Relaxed structures: α-FeSi2 on InAlP2(001)

The contact is strained to fit the semiconductor's face, in one or more orientations, and the learned potential PET-MAD chose the terminations. DFT then relaxed each cell, with the semiconductor's middle held.

A periodic cell with two interfaces (Al16Fe35In16P39Si54), relaxed in r2SCAN:
160
Lattice="8.0236 0 0 0 8.0236 0 0.0077 2.9041 40.6742" pbc="T T T"
P 2.006 0 0
P 6.018 0 0
P 2.006 4.012 0
P 6.018 4.012 0
In 2.006 2.006 1.552
In 6.018 2.006 1.552
In 2.006 6.018 1.552
In 6.018 6.018 1.552
P 0 2.006 3.104
P 4.012 2.006 3.104
P 0 6.018 3.104
P 4.012 6.018 3.104
Al 4.012 4.012 4.398
Al 8.024 4.012 4.398
Al 4.012 8.024 4.398
Al 8.024 8.024 4.398
P 1.961 4.051 5.695
P 6.062 4.05 5.696
P 1.961 7.969 5.694
P 6.063 7.969 5.694
In 1.826 1.993 7.148
In 6.197 1.992 7.148
In 1.843 6.011 7.332
In 6.179 6.011 7.332
P 4.011 2.106 8.308
P 4.011 6.143 8.609
P 8.023 1.932 8.927
P 8.023 5.658 9.175
Al 4.012 4.035 9.591
Al 4.012 8.235 9.639
Al 8.024 3.655 10.727
Al 8.024 0.902 11.043
P 2.546 3.803 11.354
P 5.478 3.803 11.354
P 8.024 6.299 11.42
P 2.581 8.779 11.374
P 5.442 8.779 11.374
Fe 4.012 2.276 12.408
Fe 1.387 2.288 12.594
Fe 6.636 2.288 12.594
Fe 1.298 4.965 12.716
Fe 6.725 4.965 12.716
Fe 1.304 7.631 12.73
Fe 6.72 7.631 12.729
Fe 4.012 4.865 12.76
Fe 4.012 7.71 12.784
Si 2.68 3.592 14.026
Si 5.344 3.592 14.026
Si 8.024 3.607 13.974
Si 2.678 6.282 13.984
Si 5.345 6.282 13.984
Si 2.679 9.003 14.031
Si 5.344 9.003 14.031
Si 8.024 8.992 13.983
Si 8.024 6.294 14.103
Si 8.023 3.614 16.346
Si 2.674 6.291 16.344
Si 5.349 6.291 16.344
Si 2.672 3.614 16.369
Si 5.351 3.615 16.369
Si 8.023 6.293 16.402
Si 2.671 8.971 16.371
Si 5.352 8.971 16.371
Si 8.023 8.974 16.351
Fe 4.011 7.632 17.747
Fe 1.336 2.281 17.761
Fe 4.011 2.28 17.772
Fe 6.687 2.281 17.761
Fe 1.335 4.954 17.768
Fe 4.011 4.952 17.75
Fe 6.688 4.954 17.768
Fe 1.335 7.631 17.769
Fe 6.688 7.631 17.769
Si 2.676 3.618 19.148
Si 5.347 3.618 19.148
Si 8.023 3.616 19.146
Si 2.679 6.293 19.142
Si 5.343 6.293 19.142
Si 8.023 8.968 19.15
Si 8.023 6.293 19.151
Si 2.676 8.965 19.151
Si 5.346 8.965 19.151
Si 2.674 3.611 21.483
Si 5.348 3.611 21.483
Si 8.023 3.609 21.482
Si 2.676 6.294 21.48
Si 5.346 6.294 21.48
Si 8.023 6.293 21.481
Si 2.674 8.965 21.49
Si 5.348 8.965 21.49
Si 8.023 8.968 21.49
Fe 1.334 2.278 22.884
Fe 4.011 2.276 22.868
Fe 6.688 2.278 22.884
Fe 4.011 4.95 22.861
Fe 1.331 4.953 22.851
Fe 6.691 4.953 22.851
Fe 1.331 7.628 22.869
Fe 4.011 7.63 22.881
Fe 6.691 7.628 22.869
Si 2.67 6.279 24.244
Si 5.352 6.279 24.244
Si 2.675 3.62 24.271
Si 5.347 3.62 24.271
Si 8.023 3.625 24.274
Si 8.023 6.286 24.271
Si 2.673 8.966 24.296
Si 5.349 8.966 24.296
Si 8.023 8.968 24.306
Si 2.725 3.56 26.629
Si 5.296 3.559 26.63
Si 8.023 3.616 26.631
Si 2.654 6.254 26.564
Si 5.367 6.255 26.564
Si 8.022 6.309 26.632
Si 2.742 9.031 26.66
Si 5.279 9.031 26.659
Si 8.024 8.984 26.684
Fe 4.01 7.517 27.82
Fe 1.381 7.603 27.926
Fe 6.64 7.604 27.927
Fe 1.368 2.349 27.951
Fe 6.656 2.349 27.95
Fe 4.01 4.925 27.989
Fe 1.313 4.987 28.037
Fe 6.706 4.987 28.039
P 2.936 3.245 29.292
P 5.087 3.244 29.29
P 8.023 3.483 29.256
P 2.713 6.423 29.256
P 5.307 6.426 29.256
P 8.023 6.472 29.294
In 1.896 8.898 30.391
In 6.136 8.899 30.39
In 2.076 4.803 31.182
In 5.971 4.802 31.173
P 4.017 8.92 32.074
P 8.029 8.936 32.204
P 0.009 4.908 32.59
P 4.026 4.914 32.74
Al 0.008 2.809 33.697
Al 4.02 2.755 33.667
Al 0.008 7.024 33.68
Al 4.021 7.071 33.664
P 2.018 2.864 34.983
P 6.022 2.864 34.983
P 2.015 6.955 34.977
P 6.026 6.956 34.978
In 2.014 4.91 36.534
In 6.025 4.91 36.534
In 2.014 8.922 36.534
In 6.025 8.922 36.534
P 0.008 4.91 38.086
P 4.02 4.91 38.086
P 0.008 8.922 38.086
P 4.02 8.922 38.086
Al 0.008 2.904 39.38
Al 4.02 2.904 39.38
Al 0.008 6.916 39.38
Al 4.02 6.916 39.38
